Relaxed structures from a DFT study of randomly placed C atoms on N sites in ZrN (Fm-3m); 12.0 per 100 lattice sites, or 24% of the N sites

They can include metastable forms, forms that only their symmetry keeps from distorting, and reference structures, such as a clean host or a free molecule. Many lattices were held, and may come from another functional. Learned potentials proposed many of the starting structures, and made any amorphous part.

A periodic cell (25 C, 79 N and 104 Zr atoms), relaxed in PBEsol with the lattice free:
208
Lattice="6.8727 -9.1725 6.8708 -11.4613 -6.8769 0.0098 4.5947 -6.8775 -11.4619" pbc="T T T"
N -4.601 -16.055 -9.158
Zr -4.567 -13.757 -9.173
Zr 0.012 -13.759 -9.176
C -2.29 -13.749 -9.158
N -4.573 -11.46 -9.155
Zr -2.263 -11.467 -9.17
C 0.021 -11.455 -9.155
Zr 2.296 -11.473 -9.156
Zr 0.018 -9.179 -9.18
N 2.315 -9.19 -9.161
Zr 4.586 -9.188 -9.164
N -2.279 -9.148 -9.171
Zr 2.289 -6.885 -9.176
N 4.584 -6.908 -9.162
N 0.004 -18.359 -6.883
Zr -2.284 -18.324 -6.883
Zr -4.567 -16.048 -6.873
C -2.296 -16.047 -6.875
Zr 0.002 -16.05 -6.877
N 2.325 -16.05 -6.868
Zr -2.276 -13.762 -6.88
Zr 2.308 -13.766 -6.874
N 4.591 -13.757 -6.876
N -4.579 -13.749 -6.855
N 0.023 -13.74 -6.857
Zr 6.883 -13.747 -6.895
N -6.856 -11.475 -6.88
Zr -4.571 -11.459 -6.873
N -2.286 -11.46 -6.865
Zr 0.007 -11.457 -6.885
N 2.304 -11.48 -6.874
Zr 4.594 -11.472 -6.882
N 6.885 -11.462 -6.891
N -4.561 -9.174 -6.88
Zr -2.275 -9.171 -6.863
N 0.011 -9.163 -6.88
Zr 2.293 -9.181 -6.858
N 4.585 -9.179 -6.886
Zr 0.004 -6.885 -6.868
N 2.287 -6.888 -6.866
Zr 4.582 -6.886 -6.859
Zr 2.304 -4.58 -6.889
N 0.005 -20.641 -4.6
Zr 2.291 -20.648 -4.582
N -2.296 -18.343 -4.618
Zr 0 -18.33 -4.575
N 2.297 -18.341 -4.59
Zr 4.607 -18.331 -4.594
C 6.88 -18.336 -4.588
C 0.017 -16.051 -4.584
Zr 2.282 -16.051 -4.582
Zr 6.89 -16.05 -4.588
C 9.175 -16.052 -4.595
N -4.582 -16.043 -4.583
Zr -2.269 -16.042 -4.577
N 4.582 -16.043 -4.58
Zr -4.595 -13.756 -4.567
Zr 0.013 -13.77 -4.557
N 2.312 -13.761 -4.588
Zr 4.591 -13.764 -4.606
Zr 9.175 -13.768 -4.589
N -2.287 -13.744 -4.57
N 6.871 -13.739 -4.606
Zr -6.869 -11.466 -4.567
N -4.567 -11.469 -4.588
Zr -2.28 -11.451 -4.574
N 0.004 -11.469 -4.582
Zr 2.291 -11.457 -4.592
N 4.59 -11.483 -4.601
Zr 6.882 -11.451 -4.593
Zr -4.571 -9.177 -4.592
C -2.299 -9.174 -4.586
Zr 0.004 -9.169 -4.565
C 2.299 -9.178 -4.585
Zr 4.579 -9.169 -4.584
N -6.866 -9.142 -4.566
N -4.606 -6.885 -4.592
Zr -2.299 -6.878 -4.588
N -0.001 -6.874 -4.597
Zr 2.308 -6.892 -4.573
C 4.594 -6.879 -4.59
Zr -0.003 -4.571 -4.572
N 2.306 -4.573 -4.58
Zr -0.009 -20.642 -2.302
C 0.033 -18.363 -2.294
Zr -2.283 -18.341 -2.294
Zr 2.293 -18.346 -2.297
Zr -4.568 -16.057 -2.289
Zr 0.007 -16.054 -2.274
N 2.333 -16.052 -2.291
C -2.299 -16.028 -2.278
Zr 4.604 -16.044 -2.303
N 6.87 -16.048 -2.277
Zr -2.275 -13.757 -2.277
Zr 2.277 -13.759 -2.293
N 4.584 -13.771 -2.32
C 9.172 -13.779 -2.3
N -4.585 -13.743 -2.274
C 0.006 -13.743 -2.279
Zr 6.896 -13.741 -2.31
C -6.87 -11.454 -2.283
Zr -4.592 -11.454 -2.296
N -2.294 -11.458 -2.277
Zr -0.004 -11.459 -2.284
N 2.287 -11.474 -2.307
Zr 4.587 -11.478 -2.296
C 6.861 -11.464 -2.322
N -9.163 -9.162 -2.273
Zr -6.881 -9.177 -2.288
N -4.598 -9.161 -2.305
Zr -2.285 -9.164 -2.298
C -0.001 -9.167 -2.274
Zr 2.282 -9.175 -2.299
N 4.588 -9.183 -2.287
N -6.876 -6.862 -2.311
Zr -4.585 -6.874 -2.286
N -2.298 -6.869 -2.28
Zr 0.001 -6.872 -2.294
N 2.289 -6.878 -2.274
Zr 4.58 -6.866 -2.302
Zr -2.293 -4.581 -2.299
C -0.003 -4.58 -2.279
Zr 2.297 -4.583 -2.284
Zr 0.004 -2.291 -2.282
C -2.275 -18.343 0.02
Zr 0.005 -18.349 -0.006
Zr -2.288 -16.055 -0.001
Zr 2.307 -16.061 -0.005
N 4.593 -16.054 -0.022
N -4.59 -16.027 0.009
N 0.016 -16.044 0.034
Zr -4.589 -13.752 0.006
N 2.286 -13.771 -0.009
N 6.88 -13.787 -0.019
N -2.303 -13.739 0.019
Zr -0.006 -13.748 -0.002
Zr 4.581 -13.748 0.002
Zr -6.874 -11.465 -0.009
N -4.582 -11.476 -0.004
Zr -2.301 -11.451 0.01
N -0.024 -11.459 0.011
Zr 2.285 -11.462 0
C 4.57 -11.46 -0.018
Zr 6.881 -11.464 -0.009
Zr -9.161 -9.157 0.018
N -6.879 -9.176 -0.016
Zr -4.587 -9.176 0.004
N -2.286 -9.172 0.015
Zr 0.007 -9.169 -0.004
N 2.296 -9.163 0.009
Zr 4.58 -9.188 -0.011
C -9.177 -6.879 0.01
Zr -6.87 -6.873 0.003
C -4.565 -6.888 -0.017
Zr -2.294 -6.893 0.009
N 0.015 -6.879 0.013
Zr 2.305 -6.881 0.009
N 4.59 -6.882 0.01
N -6.887 -4.569 -0.004
Zr -4.581 -4.584 0.01
N -2.273 -4.605 0.014
Zr 0.006 -4.593 -0.002
N 2.293 -4.592 0.009
Zr -2.305 -2.289 0.008
N 0.012 -2.31 0.026
Zr -0.009 -0.014 0.002
Zr -2.294 -18.333 2.29
Zr -4.582 -16.061 2.298
N -2.287 -16.034 2.302
Zr -0.004 -16.039 2.295
N -4.597 -13.758 2.295
N -0.025 -13.761 2.309
C 4.574 -13.764 2.289
Zr -2.31 -13.75 2.302
Zr 2.291 -13.743 2.28
N -6.883 -11.484 2.298
Zr -4.593 -11.459 2.287
N -2.307 -11.468 2.293
Zr -0.004 -11.463 2.304
C 2.27 -11.458 2.289
Zr 4.579 -11.456 2.286
C 6.889 -11.453 2.305
Zr -6.875 -9.167 2.288
C -4.573 -9.187 2.286
Zr -2.301 -9.176 2.305
N 0.006 -9.166 2.306
Zr 2.293 -9.178 2.293
N 4.59 -9.142 2.282
N -2.257 -6.885 2.298
Zr 0.025 -6.876 2.309
N 2.308 -6.873 2.285
Zr 4.581 -6.879 2.285
N 0.012 -4.588 2.299
Zr 2.296 -4.587 2.289
N -4.594 -16.033 4.582
Zr -2.295 -16.04 4.608
Zr -4.587 -13.758 4.582
N 2.263 -13.765 4.566
N -2.301 -13.745 4.586
Zr -0.019 -13.743 4.589
Zr -2.303 -11.459 4.585
N -0.02 -11.459 4.586
Zr 2.283 -11.464 4.584
N 4.583 -11.462 4.6
Zr 0.013 -9.168 4.594
N 2.293 -9.159 4.58
Zr 4.574 -9.178 4.595
N 4.585 -6.884 4.561

A periodic cell (25 C, 79 N and 104 Zr atoms), relaxed in PBEsol with the lattice free:
208
Lattice="-11.458 -0.0008 -6.8716 -4.592 9.1632 9.178 4.5936 9.1646 -9.1785" pbc="T T T"
Zr -4.562 9.163 -13.759
N -6.887 9.164 -13.743
Zr -9.151 6.864 -11.454
N -6.87 6.879 -11.466
Zr -4.581 6.883 -11.46
N -9.147 9.152 -11.47
Zr -6.848 9.156 -11.456
Zr -2.284 9.155 -11.481
N 0.037 9.167 -11.459
N -6.887 11.438 -11.46
Zr -4.564 11.444 -11.47
C -4.577 9.153 -11.444
Zr -9.149 4.585 -9.174
C -6.874 4.59 -9.176
N -9.152 6.876 -9.17
Zr -6.856 6.87 -9.17
N -4.567 6.888 -9.172
Zr -2.288 6.861 -9.162
N -2.284 9.138 -9.18
Zr -9.174 9.164 -9.184
N -6.859 9.177 -9.164
Zr -4.561 9.172 -9.172
Zr -0.01 9.158 -9.163
N 2.282 9.174 -9.179
N -9.15 11.454 -9.175
Zr -6.869 11.462 -9.163
N -4.593 11.456 -9.152
Zr -2.285 11.461 -9.177
Zr -9.169 13.743 -9.174
N -6.875 13.74 -9.158
Zr -9.167 2.286 -6.874
N -6.863 2.295 -6.891
Zr -11.443 4.586 -6.868
N -9.169 4.602 -6.869
Zr -6.882 4.593 -6.901
N -4.59 4.58 -6.867
Zr -2.275 4.568 -6.881
N -11.44 6.855 -6.883
Zr -9.161 6.886 -6.89
N -6.881 6.884 -6.875
Zr -4.574 6.873 -6.88
C -2.299 6.853 -6.894
Zr -0.003 6.86 -6.875
N 2.315 6.877 -6.87
Zr -11.455 9.151 -6.867
N -9.157 9.162 -6.889
Zr -6.884 9.17 -6.883
N -4.614 9.165 -6.866
Zr -2.287 9.163 -6.87
C 0.019 9.164 -6.897
Zr 2.275 9.157 -6.88
Zr -9.174 11.439 -6.886
N 2.313 11.433 -6.89
N -11.455 11.456 -6.864
N -6.882 11.452 -6.877
Zr -4.573 11.453 -6.862
C -2.302 11.469 -6.876
Zr -0.011 11.467 -6.881
N -9.169 13.724 -6.865
Zr -6.89 13.733 -6.865
N -4.606 13.746 -6.886
Zr -11.451 13.761 -6.865
Zr -2.288 13.757 -6.879
Zr -9.173 16.04 -6.864
N -6.863 16.022 -6.884
Zr -11.448 18.323 -6.869
Zr -11.436 2.28 -4.578
C -9.169 2.304 -4.588
Zr -6.875 2.286 -4.584
N -4.553 2.313 -4.582
N -11.433 4.557 -4.592
Zr -9.146 4.57 -4.577
N -6.859 4.605 -4.602
Zr -4.582 4.587 -4.592
N -2.299 4.555 -4.582
Zr 0.005 4.573 -4.599
Zr -11.458 6.874 -4.569
N -9.147 6.87 -4.608
Zr -6.871 6.889 -4.569
N -4.589 6.865 -4.59
Zr -2.286 6.87 -4.59
N 0.026 6.861 -4.583
C -11.466 9.173 -4.584
Zr -9.179 9.173 -4.571
N -6.864 9.166 -4.596
Zr -4.56 9.157 -4.574
C -2.299 9.163 -4.58
Zr -0.01 9.161 -4.593
Zr -11.457 11.446 -4.579
Zr -6.886 11.444 -4.586
N -4.602 11.447 -4.575
N -9.17 11.465 -4.598
Zr -2.289 11.452 -4.575
N 0.011 11.466 -4.583
Zr 2.289 11.462 -4.59
Zr -9.162 13.731 -4.584
N -6.885 13.725 -4.58
C 2.293 13.737 -4.579
N -11.446 13.754 -4.578
Zr -4.594 13.754 -4.585
N -2.303 13.771 -4.56
Zr 0.009 13.758 -4.597
Zr -11.453 16.042 -4.592
N -9.175 15.998 -4.566
Zr -6.867 16.034 -4.583
C -4.582 16.032 -4.585
C -6.855 2.286 -2.293
Zr -4.588 2.285 -2.295
N -2.286 2.283 -2.287
Zr -0.002 2.279 -2.293
Zr -11.47 4.583 -2.288
N -9.165 4.581 -2.287
Zr -6.87 4.582 -2.288
N -4.565 4.571 -2.311
Zr -2.283 4.579 -2.298
N 0 4.56 -2.277
C -2.283 6.846 -2.283
C -11.465 6.866 -2.271
Zr -9.173 6.882 -2.296
C -6.868 6.883 -2.294
Zr -4.573 6.877 -2.291
Zr -0.001 6.873 -2.303
Zr -11.462 9.159 -2.29
C -9.169 9.168 -2.288
Zr -6.893 9.172 -2.288
N -4.595 9.173 -2.274
Zr -2.279 9.162 -2.29
C 0.021 9.163 -2.288
Zr -9.181 11.447 -2.282
N -11.482 11.474 -2.297
N -6.875 11.473 -2.296
Zr -4.565 11.455 -2.287
C -2.294 11.479 -2.273
Zr -0.004 11.453 -2.288
N -13.749 13.747 -2.286
Zr -6.876 13.738 -2.304
N -4.589 13.744 -2.29
Zr -11.457 13.761 -2.273
N -9.157 13.75 -2.303
Zr -2.293 13.753 -2.281
N -0.007 13.763 -2.284
N -6.876 16.006 -2.284
Zr -4.58 16.035 -2.308
N -2.293 16.045 -2.286
Zr -0.003 16.051 -2.272
N -4.567 2.282 -0.009
Zr -2.287 2.284 -0.004
N -0.01 2.31 0
Zr -9.158 4.575 0.003
C -6.884 4.591 0.007
Zr -4.594 4.589 0.009
N -2.266 4.563 -0.017
N -13.755 6.873 0.023
Zr -11.464 6.856 -0.007
N -9.183 6.856 0.015
Zr -6.885 6.87 -0.011
N -4.586 6.889 0.005
Zr -2.282 6.868 0.008
N -11.476 9.147 0.018
Zr -13.763 9.163 0.016
Zr -9.171 9.17 -0.006
N -6.864 9.175 0.019
Zr -4.585 9.165 0.014
N -2.304 9.17 0.022
N -4.577 11.448 0.003
N -13.767 11.452 -0.008
Zr -11.454 11.465 -0.004
C -9.169 11.453 0.01
Zr -6.89 11.459 -0.001
Zr -2.282 11.458 0.005
Zr -9.177 13.738 0.008
N -6.866 13.747 -0.015
Zr -4.579 13.742 0.019
N -2.283 13.747 0.005
N -4.596 16.036 -0.005
Zr -2.283 16.043 0.003
C -0.003 16.034 0.003
C -4.59 4.592 2.296
Zr -2.299 4.582 2.301
Zr -9.177 6.873 2.323
N -6.892 6.902 2.31
Zr -4.582 6.872 2.294
C -2.3 6.878 2.292
C -13.752 9.161 2.286
Zr -11.472 9.157 2.313
N -9.16 9.162 2.299
Zr -6.879 9.168 2.306
N -4.603 9.168 2.292
Zr -2.29 9.159 2.306
N -6.882 11.436 2.302
Zr -9.17 11.453 2.283
Zr -4.584 11.461 2.3
N -2.289 11.467 2.307
C -4.579 13.734 2.297
Zr -2.301 13.755 2.297
Zr -6.901 6.889 4.607
N -4.604 6.888 4.592
Zr -2.296 6.868 4.588
C -11.453 9.156 4.588
Zr -9.174 9.159 4.592
N -6.871 9.166 4.592
Zr -4.593 9.166 4.582
N -2.318 9.193 4.594
Zr -6.861 11.441 4.599
N -4.579 11.446 4.598
Zr -2.304 11.473 4.588
Zr -6.87 9.162 6.881
N -4.589 9.171 6.873

A periodic cell (25 C, 79 N and 104 Zr atoms), relaxed in PBEsol with the lattice free:
208
Lattice="-0.0002 -9.1716 9.17 -4.5808 9.1818 9.1803 -13.7361 -2.294 -2.2933" pbc="T T T"
Zr -13.734 -4.583 -0.005
N -13.727 -2.301 0.001
Zr -11.444 -2.299 0.012
N -9.168 -2.292 0.007
Zr -13.739 -0.017 -0.012
N -11.444 -0.019 0.008
Zr -4.586 0.002 0.008
N -2.285 -0.022 0.017
N -13.747 -4.583 2.29
Zr -11.46 -4.594 2.288
N -9.174 -4.572 2.291
Zr -6.863 -4.584 2.295
Zr -13.732 -2.289 2.291
N -11.45 -2.282 2.287
Zr -9.15 -2.283 2.296
C -6.877 -2.289 2.288
Zr -4.588 -2.272 2.283
N -2.283 -2.308 2.284
N -13.737 -0.009 2.297
Zr -11.464 0.008 2.303
N -9.184 0.001 2.293
Zr -6.868 0.003 2.309
C -4.569 0.01 2.297
Zr -2.296 -0.022 2.314
C -16.022 2.286 2.3
Zr -13.745 2.276 2.293
N -11.442 2.289 2.312
Zr -4.579 2.277 2.28
N -2.294 2.272 2.302
N -13.738 -6.869 4.583
Zr -11.45 -6.869 4.572
N -9.168 -6.859 4.584
Zr -13.741 -4.574 4.577
N -11.454 -4.579 4.582
Zr -9.145 -4.575 4.58
C -6.873 -4.594 4.598
Zr -4.599 -4.581 4.586
N -2.297 -4.578 4.572
N -13.739 -2.294 4.577
Zr -11.461 -2.291 4.573
N -9.176 -2.287 4.597
Zr -6.868 -2.294 4.583
N -4.558 -2.298 4.592
Zr -2.283 -2.3 4.567
N -16.013 -0.013 4.582
Zr -13.734 -0.012 4.586
N -11.451 0.002 4.585
Zr -9.148 0.004 4.581
C -6.87 0.005 4.596
Zr -4.588 0.001 4.583
N -2.28 -0.008 4.599
Zr -16.019 2.3 4.59
N -13.723 2.284 4.586
Zr -11.454 2.288 4.587
N -9.18 2.298 4.581
Zr -6.869 2.304 4.594
N -4.565 2.298 4.577
Zr -2.281 2.309 4.587
Zr -13.743 4.598 4.598
N -11.458 4.564 4.587
Zr -9.156 4.581 4.591
Zr -4.577 4.594 4.593
Zr -13.729 -11.448 6.879
C -13.733 -9.172 6.883
Zr -11.466 -9.161 6.881
N -9.167 -9.172 6.901
Zr -13.743 -6.89 6.879
N -11.436 -6.874 6.874
Zr -9.152 -6.877 6.898
N -6.867 -6.876 6.881
Zr -4.582 -6.899 6.894
N -2.297 -6.863 6.874
Zr -0.008 -6.882 6.9
N -13.712 -4.572 6.854
Zr -11.435 -4.585 6.892
N -9.154 -4.578 6.871
Zr -6.869 -4.586 6.866
N -4.579 -4.581 6.871
Zr -2.291 -4.57 6.874
N -16.014 -2.28 6.867
Zr -13.73 -2.28 6.88
N -11.437 -2.284 6.864
Zr -9.153 -2.292 6.887
N -6.87 -2.3 6.907
Zr -4.581 -2.28 6.904
N -2.29 -2.283 6.854
Zr -16.021 0.027 6.88
N -13.714 0.006 6.867
Zr -11.445 0.006 6.861
N -9.166 -0.013 6.871
Zr -6.867 0.015 6.87
N -4.559 0.005 6.89
Zr -2.273 -0.008 6.869
C -16.024 2.308 6.887
Zr -13.755 2.295 6.884
N -11.455 2.292 6.869
Zr -9.145 2.283 6.896
C -6.862 2.298 6.885
Zr -4.585 2.299 6.902
Zr -16.034 4.582 6.891
N -13.738 4.596 6.889
Zr -11.445 4.584 6.885
N -9.169 4.596 6.877
Zr -6.877 4.586 6.873
N -4.58 4.611 6.885
N -16.025 6.896 6.898
N -11.45 6.878 6.879
N -6.862 6.892 6.907
Zr -4.582 6.897 6.905
N -11.447 0.004 9.14
Zr -9.155 -9.16 9.18
N -6.876 -9.153 9.161
N -13.738 -6.903 9.181
Zr -11.436 -6.872 9.179
C -9.155 -6.884 9.17
Zr -6.885 -6.863 9.167
N -4.589 -6.883 9.174
Zr -2.279 -6.873 9.174
Zr -13.734 -4.582 9.166
C -11.441 -4.585 9.171
Zr -9.159 -4.595 9.175
N -6.862 -4.578 9.177
Zr -4.568 -4.58 9.177
C -2.289 -4.592 9.156
Zr -16.01 -2.302 9.177
C -13.734 -2.285 9.159
Zr -11.455 -2.307 9.17
N -9.146 -2.285 9.167
Zr -6.851 -2.297 9.184
C -4.583 -2.287 9.173
Zr -2.289 -2.301 9.177
N -16.032 0.01 9.178
Zr -13.739 -0.003 9.176
Zr -9.157 0.019 9.175
N -6.863 -0.012 9.178
Zr -4.571 0.01 9.185
Zr -16.034 2.317 9.187
N -13.745 2.311 9.169
Zr -11.449 2.311 9.171
C -9.166 2.301 9.178
Zr -6.868 2.311 9.178
C -4.57 2.3 9.182
N -16.029 4.612 9.179
Zr -13.73 4.601 9.18
C -11.459 4.595 9.166
Zr -9.177 4.582 9.176
N -6.869 4.616 9.2
Zr -4.562 4.588 9.178
Zr -11.455 6.877 9.186
N -9.147 6.89 9.171
Zr -6.864 6.884 9.19
N -4.591 6.897 9.184
Zr -9.151 -6.883 11.442
N -6.861 -6.853 11.447
Zr -16.025 -4.602 11.462
N -13.73 -4.61 11.479
Zr -11.446 -4.597 11.451
N -9.159 -4.585 11.479
Zr -6.872 -4.572 11.491
N -4.594 -4.586 11.469
Zr -2.297 -4.575 11.464
N -16.035 -2.286 11.476
Zr -13.739 -2.283 11.465
N -11.437 -2.309 11.464
Zr -9.157 -2.27 11.458
N -6.878 -2.289 11.468
Zr -4.578 -2.275 11.459
C -2.293 -2.284 11.474
Zr -16.032 0.029 11.474
C -13.749 0.012 11.46
Zr -11.449 0.001 11.472
C -9.157 -0.001 11.453
Zr -6.876 0.011 11.49
N -4.573 0.021 11.483
Zr -18.307 2.299 11.473
C -16.032 2.309 11.478
Zr -13.752 2.293 11.463
N -11.448 2.292 11.467
Zr -9.156 2.278 11.457
N -6.862 2.319 11.491
Zr -4.577 2.303 11.453
N -9.14 4.595 11.48
Zr -6.875 4.604 11.487
N -4.602 4.599 11.475
N -16.037 -4.568 13.771
C -6.878 -4.571 13.76
Zr -16.01 -2.282 13.768
C -13.741 -2.298 13.773
Zr -11.463 -2.292 13.756
N -9.159 -2.312 13.758
Zr -6.865 -2.279 13.77
N -4.574 -2.273 13.787
N -16.048 0.015 13.772
Zr -13.744 0.001 13.758
C -11.462 0.003 13.762
Zr -9.161 0.008 13.758
C -6.851 0.022 13.769
Zr -4.584 0.018 13.77
Zr -11.454 2.297 13.761
N -9.158 2.327 13.776
Zr -6.875 2.304 13.77
N -4.599 2.304 13.765
Zr -11.437 0.007 16.035
Zr -6.883 0.015 16.048
Zr -13.743 -2.278 16.053
Zr -9.156 -2.261 16.059
C -9.162 0.009 16.069
N -4.574 0.005 16.061
